Relaxed structures from a DFT study of these cases:
- the reaction O-H* + MoCl5 → O-MoCl4* + HCl at a full inhibitor layer of ethanol (bound by EtOH + OH* → C2H5O* + H2O; 3.4 per nm²), less one molecule per cell, on amorphous SiO2 with 4.1 OH per nm²
- MoCl5 adsorbed on a full inhibitor layer of ethanol (bound by EtOH + OH* → C2H5O* + H2O; 3.4 per nm²), less one molecule per cell, on amorphous SiO2 with 4.1 OH per nm²
- the reaction [C2H5O]* + MoCl5 → Cl* + [C2H5O]MoCl4 at a full inhibitor layer of ethanol (bound by EtOH + OH* → C2H5O* + H2O; 3.4 per nm²), less one molecule per cell, on amorphous SiO2 with 4.1 OH per nm²
- the reaction O-H* + MoCl5 → O-MoCl4* + HCl at a full inhibitor layer of ethanol (bound by EtOH + OH* → C2H5O* + H2O; 3.4 per nm²) on amorphous SiO2 with 4.1 OH per nm²
- the reaction [C2H5O]* + MoCl5 → Cl* + [C2H5O]MoCl4 at a full inhibitor layer of ethanol (bound by EtOH + OH* → C2H5O* + H2O; 3.4 per nm²) on amorphous SiO2 with 4.1 OH per nm²
- MoCl5 adsorbed on a full inhibitor layer of ethanol (bound by EtOH + OH* → C2H5O* + H2O; 3.4 per nm²) on amorphous SiO2 with 4.1 OH per nm²

They can include metastable forms and reference structures, such as a clean host or a free molecule. Learned potentials proposed many of the starting structures, and made any amorphous part.

A slab (C10Cl5H32MoO60Si29, net moment 1 μB), relaxed in r2SCAN+rVV10 with the first 34 atoms held:
137
Lattice="12.0481 0 0 -0.1842 12.0409 0 0 0 27.5" pbc="T T F"
H 6.495 8.504 6
H 1.397 2.37 6.221
H 5.891 4.253 6.189
H 11.44 11.547 6.235
O 0.269 11.591 6.618
O 0.771 2.226 6.933
O 8.161 3.645 7.092
H 10.633 4.226 7.212
Si 6.606 3.958 7.436
Si 6.571 8.685 7.449
Si 0.771 0.764 7.654
O 7.192 10.182 7.743
H 2.94 4.14 7.884
Si 9.444 3.98 8.027
O 5.941 2.668 8.148
O 7.549 7.546 8.092
O 5.076 8.57 8.086
O 2.237 0.405 8.21
O 6.488 5.182 8.481
O 9.145 0.083 8.704
O 11.695 0.874 8.784
O 9.067 5.368 8.81
O 3.884 10.753 8.875
O 9.703 2.679 8.951
Si 7.654 6.183 8.968
Si 7.948 10.878 9
Si 3.326 0.06 9.347
Si 10.2 1.178 9.301
Si 4.285 9.267 9.312
O 8.806 9.659 9.647
O 2.968 8.441 9.835
O 6.863 11.426 10.101
O 5.329 9.28 10.562
O 2.308 11.819 10.685
Si 3.005 4.293 9.33
O 2.993 5.889 9.464
O 4.467 1.167 9.661
Si 5.359 2.519 9.663
O 4.375 3.749 9.986
O 1.799 3.588 10.156
O 7.294 6.476 10.505
Si 2.849 7.022 10.573
O 6.528 2.64 10.788
O 10.331 1.087 10.904
Si 9.191 9.483 11.218
O 1.405 6.804 11.287
O 10.677 10.011 11.495
O 11.724 3.265 11.553
O 4.135 7.023 11.575
Si 1.291 3.306 11.671
O 9.008 7.97 11.736
Si 7.093 11.49 11.716
O 9.033 3.164 11.766
Si 10.442 2.353 11.924
Si 7.68 7.065 11.948
Si 4.98 8.387 11.913
Si 7.583 2.464 12.007
Si 2.007 0.284 12.136
O 7.896 0.881 12.087
O 8.173 10.369 12.097
O 1.961 1.92 12.226
O 0.323 11.811 12.354
O 6.41 7.93 12.521
O 1.686 4.577 12.641
Si 1.16 6.124 12.74
O 5.85 11.271 12.733
Si 11.404 10.613 12.803
O 3.991 9.227 12.877
O 8.027 5.879 12.963
O 11.696 6.14 13.339
O 2.747 11.6 13.262
O 10.744 1.804 13.402
O 0.23 9.364 13.357
O 7.053 2.874 13.487
O 1.926 7.172 13.74
O 10.356 11.253 13.877
Si 3.376 10.267 13.956
H 5.718 5.516 14.107
Si 1.133 8.473 14.36
Si 5.942 11.371 14.385
Si 10.238 0.713 14.485
Si 8.5 5.671 14.501
O 9.203 4.207 14.6
H 8.549 9.161 14.675
O 6.142 0.873 14.824
O 8.719 1.116 14.819
Si 7.34 1.97 14.832
Si 11.245 6.501 14.884
O 9.657 6.767 14.908
H 6.875 8.635 14.872
O 2.281 9.485 14.886
O 4.567 10.713 14.938
O 7.235 10.678 15.019
H 0.773 0.059 15.114
H 9.998 4.171 15.15
C 5.873 5.595 15.188
C 7.633 9.325 15.246
H 1.413 4.737 15.344
H 5.037 7.593 15.295
O 0.063 7.799 15.393
O 7.238 5.96 15.461
H 5.696 4.612 15.628
H 3.906 6.287 15.662
C 4.939 6.622 15.785
O 11.049 0.866 15.875
O 11.497 5.223 15.859
C 0.314 0.33 16.074
Cl 3.462 2.401 16.184
O 7.221 2.852 16.176
C 0.737 4.676 16.205
H 0.571 3.616 16.408
H 0.925 1.129 16.497
H 11.538 10.369 16.559
C 7.868 9.115 16.723
H 5.138 6.752 16.851
H 8.215 8.097 16.9
C 0.08 11.177 16.997
H 8.858 2.002 17.142
H 8.618 9.818 17.092
H 1.47 6.44 17.207
H 1.089 10.803 17.185
H 9.262 4.44 17.253
H 6.943 9.268 17.282
C 8.017 2.667 17.357
C 1.318 5.379 17.408
H 2.284 4.939 17.659
Cl 5.146 0.169 17.826
C 8.507 3.991 17.897
H 7.685 4.7 17.997
H 11.675 11.455 17.95
H 7.389 2.17 18.105
H 0.654 5.281 18.268
Mo 4.059 2.013 18.385
Cl 4.953 4.061 18.458
H 8.953 3.834 18.882
Cl 1.896 1.917 18.954
Cl 4.622 1.743 20.609

A slab (C10Cl5H32MoO60Si29, net moment 1 μB), relaxed in r2SCAN+rVV10 with the first 34 atoms held:
137
Lattice="12.0481 0 0 -0.1842 12.0409 0 0 0 27.5" pbc="T T F"
H 6.495 8.504 6
H 1.397 2.37 6.221
H 5.891 4.253 6.189
H 11.44 11.547 6.235
O 0.269 11.591 6.618
O 0.771 2.226 6.933
O 8.161 3.645 7.092
H 10.633 4.226 7.212
Si 6.606 3.958 7.436
Si 6.571 8.685 7.449
Si 0.771 0.764 7.654
O 7.192 10.182 7.743
H 2.94 4.14 7.884
Si 9.444 3.98 8.027
O 5.941 2.668 8.148
O 7.549 7.546 8.092
O 5.076 8.57 8.086
O 2.237 0.405 8.21
O 6.488 5.182 8.481
O 9.145 0.083 8.704
O 11.695 0.874 8.784
O 9.067 5.368 8.81
O 3.884 10.753 8.875
O 9.703 2.679 8.951
Si 7.654 6.183 8.968
Si 7.948 10.878 9
Si 3.326 0.06 9.347
Si 10.2 1.178 9.301
Si 4.285 9.267 9.312
O 8.806 9.659 9.647
O 2.968 8.441 9.835
O 6.863 11.426 10.101
O 5.329 9.28 10.562
O 2.308 11.819 10.685
Si 3.003 4.296 9.333
O 2.974 5.891 9.478
O 4.465 1.17 9.663
Si 5.359 2.522 9.665
O 4.379 3.756 9.983
O 1.805 3.584 10.164
O 7.287 6.48 10.501
Si 2.842 7.027 10.586
O 6.524 2.641 10.797
O 10.341 1.092 10.903
Si 9.196 9.479 11.215
O 1.41 6.816 11.325
O 10.683 10.009 11.477
O 11.728 3.274 11.553
O 4.136 7.027 11.58
Si 1.293 3.311 11.678
O 9.013 7.964 11.729
Si 7.104 11.488 11.718
O 9.039 3.17 11.759
Si 10.448 2.36 11.921
Si 7.679 7.066 11.941
Si 4.984 8.387 11.913
Si 7.596 2.458 12.002
Si 2.012 0.29 12.134
O 7.92 0.878 12.064
O 8.179 10.362 12.097
O 1.965 1.924 12.235
O 0.331 11.813 12.355
O 6.415 7.937 12.517
O 1.683 4.578 12.656
Si 1.161 6.124 12.776
Si 11.429 10.595 12.781
O 5.879 11.29 12.764
O 4.007 9.232 12.884
O 8.002 5.872 12.953
O 2.771 11.608 13.245
O 0.274 9.345 13.294
O 10.754 1.805 13.396
O 11.699 6.15 13.379
O 7.087 2.84 13.497
O 1.935 7.16 13.784
O 10.387 11.217 13.873
Si 3.389 10.277 13.953
H 5.722 5.51 14.142
Si 1.146 8.486 14.353
Si 5.964 11.364 14.419
Si 10.295 0.687 14.463
O 9.279 4.272 14.548
Si 8.51 5.701 14.483
O 8.758 1.045 14.798
Si 7.4 1.937 14.833
O 9.625 6.854 14.845
H 6.851 8.608 14.769
O 6.182 0.859 14.894
Si 11.213 6.575 14.898
O 2.281 9.51 14.875
O 4.572 10.723 14.948
H 8.523 9.063 15.077
O 7.234 10.631 15.055
C 5.903 5.531 15.222
H 9.933 4.193 15.255
H 1.796 4.29 15.339
O 0.041 7.877 15.386
C 7.489 9.259 15.368
O 7.261 5.938 15.476
H 5.016 7.49 15.496
H 5.779 4.519 15.611
O 11.204 0.883 15.788
H 3.922 6.128 15.752
Cl 2.886 1.131 15.922
C 4.946 6.48 15.904
O 11.424 5.381 15.972
H 0.168 11.248 16.025
O 7.366 2.857 16.153
H 0.746 3.134 16.171
C 1.351 4.034 16.304
H 9.849 10.545 16.471
C 11.538 11.878 16.614
C 0.5 5.159 16.834
C 7.276 9.008 16.842
H 10.033 2.92 16.94
H 1.071 6.087 16.933
H 2.16 3.82 17.005
H 5.144 6.524 16.976
H 7.549 7.979 17.077
H 6.229 9.16 17.112
C 10.443 11.045 17.239
H 0.272 0.327 17.385
H 8.157 1.384 17.392
C 7.969 2.464 17.391
H 7.888 9.686 17.44
C 9.254 3.221 17.643
H 9.086 4.297 17.565
H 0.091 4.909 17.816
H 9.779 11.671 17.839
Mo 3.67 0.711 17.934
H 10.877 10.278 17.884
Cl 2.662 10.6 17.966
Cl 4.537 2.852 18.122
H 7.237 2.675 18.174
Cl 5.524 11.931 18.377
H 9.619 3.003 18.65
Cl 2.27 1.21 19.618

A slab (C10Cl5H32MoO60Si29, net moment 1 μB), relaxed in r2SCAN+rVV10 with the first 34 atoms held:
137
Lattice="12.0481 0 0 -0.1842 12.0409 0 0 0 27.5" pbc="T T F"
H 6.495 8.504 6
H 1.397 2.37 6.221
H 5.891 4.253 6.189
H 11.44 11.547 6.235
O 0.269 11.591 6.618
O 0.771 2.226 6.933
O 8.161 3.645 7.092
H 10.633 4.226 7.212
Si 6.606 3.958 7.436
Si 6.571 8.685 7.449
Si 0.771 0.764 7.654
O 7.192 10.182 7.743
H 2.94 4.14 7.884
Si 9.444 3.98 8.027
O 5.941 2.668 8.148
O 7.549 7.546 8.092
O 5.076 8.57 8.086
O 2.237 0.405 8.21
O 6.488 5.182 8.481
O 9.145 0.083 8.704
O 11.695 0.874 8.784
O 9.067 5.368 8.81
O 3.884 10.753 8.875
O 9.703 2.679 8.951
Si 7.654 6.183 8.968
Si 7.948 10.878 9
Si 3.326 0.06 9.347
Si 10.2 1.178 9.301
Si 4.285 9.267 9.312
O 8.806 9.659 9.647
O 2.968 8.441 9.835
O 6.863 11.426 10.101
O 5.329 9.28 10.562
O 2.308 11.819 10.685
Si 3.008 4.296 9.331
O 2.998 5.892 9.464
O 4.466 1.167 9.662
Si 5.36 2.519 9.662
O 4.378 3.75 9.986
O 1.805 3.593 10.163
O 7.295 6.474 10.504
Si 2.85 7.023 10.575
O 6.533 2.639 10.781
O 10.338 1.091 10.904
Si 9.19 9.485 11.219
O 1.409 6.797 11.291
O 10.674 10.022 11.495
O 11.728 3.268 11.551
O 4.135 7.026 11.579
Si 1.293 3.309 11.676
O 9.015 7.97 11.731
Si 7.097 11.494 11.717
O 9.038 3.171 11.762
Si 10.445 2.358 11.924
Si 7.688 7.062 11.945
Si 4.987 8.385 11.913
Si 7.591 2.465 11.997
Si 2.008 0.285 12.136
O 7.912 0.883 12.072
O 8.167 10.363 12.098
O 1.965 1.922 12.233
O 0.326 11.813 12.366
O 6.416 7.924 12.516
O 1.681 4.576 12.656
Si 1.159 6.125 12.748
O 5.86 11.297 12.747
Si 11.404 10.614 12.806
O 4.012 9.23 12.886
O 8.038 5.874 12.956
O 11.693 6.152 13.344
O 2.76 11.603 13.252
O 10.746 1.818 13.405
O 0.224 9.36 13.353
O 7.054 2.872 13.472
O 1.927 7.174 13.744
O 10.356 11.256 13.881
Si 3.387 10.272 13.955
H 5.702 5.537 14.106
Si 1.135 8.478 14.359
Si 5.947 11.393 14.401
Si 10.249 0.72 14.481
Si 8.499 5.692 14.5
O 9.21 4.234 14.629
O 6.139 0.895 14.847
O 8.721 1.118 14.8
Si 7.349 1.984 14.827
H 6.869 8.66 14.751
Si 11.238 6.526 14.885
O 9.65 6.798 14.898
O 2.283 9.493 14.871
O 4.567 10.735 14.943
H 8.547 9.136 14.996
O 7.236 10.688 15.033
H 9.983 4.204 15.214
C 5.868 5.607 15.186
C 7.522 9.317 15.328
O 7.229 5.995 15.444
H 5.038 7.601 15.365
O 0.067 7.814 15.4
H 1.257 4.34 15.497
H 5.717 4.616 15.62
H 3.893 6.286 15.637
O 11.098 0.897 15.845
C 4.923 6.609 15.807
H 0.35 11.485 15.835
Cl 2.929 1.462 15.89
O 11.489 5.264 15.879
O 7.242 2.893 16.147
C 0.733 4.819 16.333
H 10.246 10.324 16.401
C 11.675 11.938 16.526
H 1.314 5.69 16.652
C 7.372 9.061 16.808
H 5.092 6.69 16.882
H 9.082 2.427 16.993
H 7.657 8.032 17.032
H -0.001 2.962 17.133
H 6.336 9.21 17.119
C 10.798 10.883 17.159
H 0.384 0.425 17.291
C 8.094 2.792 17.296
H 8.719 4.864 17.374
H 8.006 9.741 17.38
C 0.537 3.851 17.471
H 11.413 10.177 17.721
Cl 2.691 10.794 17.816
H 10.083 11.346 17.842
Mo 3.7 0.903 17.881
H 1.506 3.548 17.868
H 7.658 2.05 17.973
C 8.203 4.128 17.99
Cl 5.738 0.017 18.187
H 7.214 4.519 18.229
Cl 4.612 2.989 18.263
H -0.028 4.323 18.277
H 8.761 4.006 18.921
Cl 2.365 1.258 19.656

A slab (C10H32O60Si29), relaxed in r2SCAN+rVV10 with the first 34 atoms held:
131
Lattice="12.0481 0 0 -0.1842 12.0409 0 0 0 27.5" pbc="T T F"
H 6.495 8.504 6
H 1.397 2.37 6.221
H 5.891 4.253 6.189
H 11.44 11.547 6.235
O 0.269 11.591 6.618
O 0.771 2.226 6.933
O 8.161 3.645 7.092
H 10.633 4.226 7.212
Si 6.606 3.958 7.436
Si 6.571 8.685 7.449
Si 0.771 0.764 7.654
O 7.192 10.182 7.743
H 2.94 4.14 7.884
Si 9.444 3.98 8.027
O 5.941 2.668 8.148
O 7.549 7.546 8.092
O 5.076 8.57 8.086
O 2.237 0.405 8.21
O 6.488 5.182 8.481
O 9.145 0.083 8.704
O 11.695 0.874 8.784
O 9.067 5.368 8.81
O 3.884 10.753 8.875
O 9.703 2.679 8.951
Si 7.654 6.183 8.968
Si 7.948 10.878 9
Si 3.326 0.06 9.347
Si 10.2 1.178 9.301
Si 4.285 9.267 9.312
O 8.806 9.659 9.647
O 2.968 8.441 9.835
O 6.863 11.426 10.101
O 5.329 9.28 10.562
O 2.308 11.819 10.685
Si 3.009 4.294 9.329
O 3.001 5.891 9.46
O 4.466 1.166 9.66
Si 5.359 2.517 9.661
O 4.378 3.748 9.987
O 1.802 3.593 10.157
O 7.298 6.47 10.508
Si 2.851 7.021 10.57
O 6.535 2.63 10.775
O 10.334 1.09 10.905
Si 9.187 9.484 11.22
O 1.405 6.797 11.28
O 11.726 3.266 11.55
O 10.67 10.018 11.508
O 4.135 7.023 11.575
Si 1.292 3.308 11.67
O 9.009 7.969 11.734
Si 7.092 11.493 11.716
O 9.034 3.17 11.761
Si 10.442 2.358 11.922
Si 4.98 8.387 11.912
Si 7.587 2.462 11.996
Si 7.681 7.064 11.95
Si 2.007 0.284 12.138
O 7.907 0.879 12.09
O 8.162 10.362 12.096
O 1.96 1.92 12.225
O 0.323 11.811 12.369
O 6.409 7.93 12.519
O 1.683 4.577 12.647
Si 1.161 6.127 12.738
O 5.842 11.284 12.725
Si 11.388 10.626 12.82
O 3.992 9.228 12.875
O 8.024 5.885 12.977
O 11.697 6.144 13.339
O 2.753 11.603 13.262
O 10.733 1.826 13.408
O 0.199 9.375 13.394
O 7.042 2.882 13.463
O 1.925 7.185 13.727
O 10.331 11.282 13.877
Si 3.384 10.27 13.956
H 5.686 5.687 14.139
Si 1.133 8.479 14.366
Si 5.945 11.382 14.379
Si 10.225 0.742 14.498
Si 8.489 5.711 14.522
O 9.162 4.239 14.679
H 8.626 9.225 14.696
O 6.135 0.882 14.818
Si 7.314 1.996 14.821
H 6.961 8.654 14.825
O 8.717 1.176 14.857
Si 11.246 6.511 14.882
O 9.663 6.799 14.898
O 2.284 9.49 14.882
O 4.58 10.707 14.936
O 7.258 10.704 14.98
H 9.96 4.211 15.227
C 5.86 5.721 15.219
C 7.682 9.364 15.229
H 0.581 12.004 15.187
H 1.147 4.181 15.387
O 0.086 7.785 15.41
O 7.237 6.051 15.477
H 5.115 7.741 15.452
H 5.676 4.725 15.625
H 3.919 6.471 15.71
O 11.069 0.878 15.874
O 11.48 5.236 15.865
C 4.963 6.745 15.873
C 0.249 0.187 16.129
O 7.119 2.914 16.128
C 0.712 4.703 16.246
H 11.233 10.272 16.361
H 1.375 5.531 16.52
H 0.888 0.876 16.686
C 7.861 9.163 16.715
H 5.151 6.794 16.947
H 8.199 8.146 16.912
C 11.867 10.963 16.919
H 8.964 2.753 17.059
H 11.873 2.957 17.124
H 8.597 9.867 17.11
H 0.765 10.462 17.133
H 6.915 9.322 17.237
C 7.901 2.804 17.32
C 0.507 3.761 17.406
H 1.459 3.319 17.704
H 7.893 4.922 17.699
H 7.643 1.868 17.829
H 11.373 11.199 17.862
C 7.618 3.995 18.203
H 0.089 4.294 18.26
H 6.556 4.044 18.447
H 8.181 3.913 19.134

A slab (C10H32O60Si29), relaxed in r2SCAN+rVV10 with the first 34 atoms held:
131
Lattice="12.0481 0 0 -0.1842 12.0409 0 0 0 27.5" pbc="T T F"
H 6.495 8.504 6
H 1.397 2.37 6.221
H 5.891 4.253 6.189
H 11.44 11.547 6.235
O 0.269 11.591 6.618
O 0.771 2.226 6.933
O 8.161 3.645 7.092
H 10.633 4.226 7.212
Si 6.606 3.958 7.436
Si 6.571 8.685 7.449
Si 0.771 0.764 7.654
O 7.192 10.182 7.743
H 2.94 4.14 7.884
Si 9.444 3.98 8.027
O 5.941 2.668 8.148
O 7.549 7.546 8.092
O 5.076 8.57 8.086
O 2.237 0.405 8.21
O 6.488 5.182 8.481
O 9.145 0.083 8.704
O 11.695 0.874 8.784
O 9.067 5.368 8.81
O 3.884 10.753 8.875
O 9.703 2.679 8.951
Si 7.654 6.183 8.968
Si 7.948 10.878 9
Si 3.326 0.06 9.347
Si 10.2 1.178 9.301
Si 4.285 9.267 9.312
O 8.806 9.659 9.647
O 2.968 8.441 9.835
O 6.863 11.426 10.101
O 5.329 9.28 10.562
O 2.308 11.819 10.685
Si 3.01 4.294 9.33
O 3.007 5.891 9.461
O 4.468 1.164 9.66
Si 5.36 2.515 9.66
O 4.377 3.744 9.99
O 1.8 3.593 10.156
O 7.3 6.464 10.513
Si 2.855 7.021 10.571
O 6.538 2.626 10.773
O 10.341 1.093 10.904
Si 9.186 9.479 11.221
O 1.413 6.791 11.283
O 10.668 10.014 11.509
O 11.73 3.271 11.562
O 4.139 7.027 11.576
Si 1.297 3.308 11.672
O 9.009 7.963 11.736
Si 7.093 11.49 11.717
O 9.039 3.17 11.756
Si 10.447 2.358 11.925
Si 4.981 8.392 11.914
Si 7.596 2.455 11.986
Si 7.676 7.064 11.956
Si 2.003 0.282 12.136
O 7.92 0.874 12.08
O 8.159 10.356 12.097
O 1.96 1.918 12.225
O 0.321 11.806 12.365
O 6.412 7.943 12.519
O 1.704 4.573 12.647
Si 1.181 6.121 12.745
O 5.846 11.3 12.734
Si 11.394 10.615 12.82
O 3.996 9.236 12.877
O 8.001 5.898 13.004
O 2.747 11.605 13.263
O 10.731 1.812 13.407
O 11.721 6.128 13.351
O 0.212 9.363 13.383
O 7.046 2.862 13.455
O 1.945 7.182 13.731
O 10.346 11.266 13.89
Si 3.379 10.274 13.957
Si 1.143 8.473 14.364
Si 5.941 11.369 14.391
Si 10.232 0.728 14.5
Si 8.523 5.704 14.528
O 9.213 4.234 14.6
H 5.561 6.516 14.59
H 8.099 8.822 14.578
Si 7.325 1.987 14.815
H 5.802 4.777 14.825
O 6.159 0.861 14.856
O 8.718 1.146 14.861
Si 11.272 6.496 14.894
O 9.693 6.793 14.904
O 2.287 9.49 14.886
O 4.563 10.722 14.943
O 7.222 10.622 14.992
H 0.796 0.037 15.157
H 9.917 4.145 15.257
C 5.925 5.757 15.291
H 6.474 8.704 15.275
C 7.424 9.246 15.325
H 1.174 4.166 15.401
O 0.105 7.78 15.413
O 7.315 6.005 15.552
O 11.074 0.884 15.875
O 11.517 5.234 15.891
C 0.297 0.264 16.108
O 7.129 2.954 16.087
C 0.765 4.725 16.25
H 4.105 5.663 16.418
H 11.412 10.306 16.409
H 1.432 5.568 16.462
H 0.918 1 16.624
C 5.17 5.827 16.595
C 8.027 9.156 16.705
H 8.976 9.694 16.737
C -0.046 11.054 16.94
H 8.204 8.111 16.961
H 5.298 6.805 17.062
H 11.985 3.011 17.238
H 0.932 10.624 17.165
H 9.563 2.546 17.253
H 5.534 5.061 17.281
C 7.416 2.529 17.423
H 7.355 9.594 17.445
H 7.35 1.436 17.497
C 0.615 3.837 17.459
H 1.585 3.427 17.746
H 8.849 4.098 17.753
C 8.782 3.013 17.856
H 11.497 11.288 17.878
H 6.633 2.949 18.059
H 0.213 4.402 18.301
H 8.96 2.752 18.902

A slab (C10H32O60Si29), relaxed in r2SCAN+rVV10 with the first 34 atoms held:
131
Lattice="12.0481 0 0 -0.1842 12.0409 0 0 0 27.5" pbc="T T F"
H 6.495 8.504 6
H 1.397 2.37 6.221
H 5.891 4.253 6.189
H 11.44 11.547 6.235
O 0.269 11.591 6.618
O 0.771 2.226 6.933
O 8.161 3.645 7.092
H 10.633 4.226 7.212
Si 6.606 3.958 7.436
Si 6.571 8.685 7.449
Si 0.771 0.764 7.654
O 7.192 10.182 7.743
H 2.94 4.14 7.884
Si 9.444 3.98 8.027
O 5.941 2.668 8.148
O 7.549 7.546 8.092
O 5.076 8.57 8.086
O 2.237 0.405 8.21
O 6.488 5.182 8.481
O 9.145 0.083 8.704
O 11.695 0.874 8.784
O 9.067 5.368 8.81
O 3.884 10.753 8.875
O 9.703 2.679 8.951
Si 7.654 6.183 8.968
Si 7.948 10.878 9
Si 3.326 0.06 9.347
Si 10.2 1.178 9.301
Si 4.285 9.267 9.312
O 8.806 9.659 9.647
O 2.968 8.441 9.835
O 6.863 11.426 10.101
O 5.329 9.28 10.562
O 2.308 11.819 10.685
Si 3.008 4.29 9.328
O 2.994 5.886 9.463
O 4.466 1.166 9.66
Si 5.359 2.517 9.659
O 4.378 3.748 9.988
O 1.802 3.573 10.146
O 7.302 6.467 10.512
Si 2.845 7.02 10.569
O 6.542 2.632 10.766
O 10.342 1.098 10.905
Si 9.19 9.487 11.22
O 1.397 6.793 11.275
O 10.671 10.022 11.514
O 11.736 3.275 11.567
O 4.131 7.022 11.573
Si 1.305 3.303 11.665
O 9.01 7.972 11.733
Si 7.093 11.494 11.716
O 9.037 3.172 11.765
Si 10.448 2.364 11.926
Si 4.976 8.386 11.91
Si 7.589 2.462 11.989
Si 7.68 7.071 11.952
Si 2.012 0.276 12.142
O 7.911 0.881 12.082
O 8.165 10.365 12.096
O 1.961 1.913 12.23
O 0.332 11.797 12.383
O 6.407 7.934 12.519
O 1.729 4.575 12.624
Si 1.18 6.115 12.735
O 5.846 11.287 12.728
Si 11.386 10.622 12.832
O 3.988 9.227 12.871
O 8.023 5.91 12.998
O 2.762 11.602 13.266
O 10.737 1.825 13.41
O 7.021 2.876 13.448
O 11.734 6.072 13.375
O 0.173 9.362 13.422
O 1.935 7.197 13.705
O 10.331 11.289 13.886
Si 3.384 10.263 13.959
H 5.71 5.708 14.207
Si 1.13 8.467 14.374
Si 5.95 11.369 14.383
Si 10.212 0.748 14.499
Si 8.509 5.73 14.534
O 9.164 4.243 14.625
H 8.729 9.317 14.674
O 6.13 0.868 14.836
O 8.701 1.182 14.839
Si 7.295 1.998 14.807
H 0.388 3.698 14.813
H 7.104 8.641 14.807
Si 11.282 6.449 14.916
O 9.705 6.789 14.922
O 2.279 9.488 14.881
O 4.585 10.693 14.938
O 7.271 10.703 14.977
H 0.773 0.065 15.217
C 7.782 9.392 15.213
H 9.843 4.165 15.307
C 5.892 5.796 15.283
O 0.114 7.74 15.423
H 5.247 7.859 15.403
H 2.168 5.334 15.481
O 7.282 6.074 15.52
H 5.663 4.832 15.742
H 3.991 6.67 15.741
C 0.412 4.121 15.823
O 11.027 0.894 15.89
O 11.489 5.18 15.909
C 5.049 6.898 15.88
O 7.115 2.949 16.091
C 0.232 0.254 16.153
H 2.493 3.742 16.161
C 1.801 4.587 16.187
H 11.3 10.298 16.343
H 0.064 3.348 16.51
H 0.833 0.961 16.731
C 7.986 9.196 16.696
H 5.246 7.001 16.949
H 8.416 8.212 16.883
C -0.157 11.01 16.923
H 8.658 9.961 17.089
H 1.814 5.022 17.187
H 7.033 9.265 17.225
H 0.805 10.55 17.155
H 8.171 1.715 17.391
C 7.489 2.572 17.42
H 9.083 4.015 17.621
H 11.364 11.21 17.857
H 6.584 2.264 17.952
C 8.142 3.749 18.107
H 7.488 4.621 18.075
H 8.355 3.505 19.15

A slab (C10H32O60Si29), relaxed in r2SCAN+rVV10 with the first 34 atoms held:
131
Lattice="12.0481 0 0 -0.1842 12.0409 0 0 0 27.5" pbc="T T F"
H 6.495 8.504 6
H 1.397 2.37 6.221
H 5.891 4.253 6.189
H 11.44 11.547 6.235
O 0.269 11.591 6.618
O 0.771 2.226 6.933
O 8.161 3.645 7.092
H 10.633 4.226 7.212
Si 6.606 3.958 7.436
Si 6.571 8.685 7.449
Si 0.771 0.764 7.654
O 7.192 10.182 7.743
H 2.94 4.14 7.884
Si 9.444 3.98 8.027
O 5.941 2.668 8.148
O 7.549 7.546 8.092
O 5.076 8.57 8.086
O 2.237 0.405 8.21
O 6.488 5.182 8.481
O 9.145 0.083 8.704
O 11.695 0.874 8.784
O 9.067 5.368 8.81
O 3.884 10.753 8.875
O 9.703 2.679 8.951
Si 7.654 6.183 8.968
Si 7.948 10.878 9
Si 3.326 0.06 9.347
Si 10.2 1.178 9.301
Si 4.285 9.267 9.312
O 8.806 9.659 9.647
O 2.968 8.441 9.835
O 6.863 11.426 10.101
O 5.329 9.28 10.562
O 2.308 11.819 10.685
Si 3.015 4.291 9.33
O 3.006 5.886 9.475
O 4.467 1.165 9.66
Si 5.364 2.512 9.663
O 4.383 3.744 9.991
O 1.804 3.579 10.146
O 7.301 6.464 10.511
Si 2.847 7.024 10.577
O 6.537 2.614 10.784
O 10.35 1.106 10.904
Si 9.183 9.48 11.218
O 1.396 6.796 11.277
O 10.662 10.025 11.505
O 11.731 3.287 11.564
O 4.125 7.035 11.59
Si 1.3 3.309 11.662
O 9.019 7.962 11.726
Si 7.095 11.491 11.715
O 9.032 3.173 11.786
Si 10.448 2.37 11.926
Si 4.985 8.393 11.919
Si 7.594 2.435 12.002
Si 7.686 7.068 11.951
Si 1.999 0.282 12.134
O 7.954 0.863 12.067
O 8.148 10.347 12.086
O 1.954 1.918 12.227
O 0.317 11.808 12.361
O 6.415 7.931 12.52
O 1.72 4.578 12.626
Si 1.168 6.116 12.736
O 5.837 11.348 12.729
Si 11.388 10.62 12.815
O 4.009 9.247 12.884
O 8.035 5.9 12.991
O 2.735 11.603 13.265
O 10.747 1.83 13.41
O 11.719 6.078 13.373
O 0.191 9.365 13.388
O 7.025 2.798 13.476
O 1.925 7.191 13.713
O 10.348 11.28 13.888
Si 3.368 10.273 13.962
H 5.744 5.855 14.057
Si 1.12 8.47 14.365
Si 5.938 11.333 14.381
Si 10.251 0.742 14.497
Si 8.486 5.747 14.541
H 0.336 3.744 14.749
O 9.109 4.249 14.684
O 7.188 10.413 14.735
O 6.187 0.801 14.941
O 8.733 1.138 14.856
Si 7.328 1.954 14.855
Si 11.265 6.46 14.914
O 9.686 6.798 14.927
O 2.27 9.484 14.881
O 4.54 10.742 14.953
C 5.853 5.922 15.143
H 0.82 0.058 15.201
H 5.381 8.019 15.259
H 9.706 4.151 15.436
H 3.989 6.944 15.424
O 0.087 7.764 15.409
H 2.167 5.309 15.505
O 7.233 6.11 15.49
H 5.519 4.972 15.565
H 8.887 9.719 15.579
C 5.041 7.073 15.686
C 0.379 4.119 15.776
C 7.831 9.802 15.848
O 11.077 0.888 15.88
O 11.501 5.209 15.918
H 7.441 8.786 15.949
H 2.452 3.656 16.05
C 0.287 0.259 16.139
O 7.186 2.88 16.165
C 1.787 4.518 16.154
H 0.009 3.326 16.428
H 11.365 10.305 16.365
H 5.144 2.748 16.521
H 0.889 0.978 16.701
H 5.128 7.134 16.772
C -0.09 11.026 16.93
H 8.07 11.586 17.042
C 6.079 2.906 17.069
C 7.66 10.578 17.133
H 1.826 4.87 17.186
H 0.876 10.571 17.158
H 6.604 10.648 17.407
H 6.059 3.914 17.49
H 6.189 0.868 17.751
H 8.184 10.066 17.942
H 11.44 11.238 17.866
C 6.229 1.875 18.164
H 7.18 2.005 18.683
H 5.42 1.982 18.89
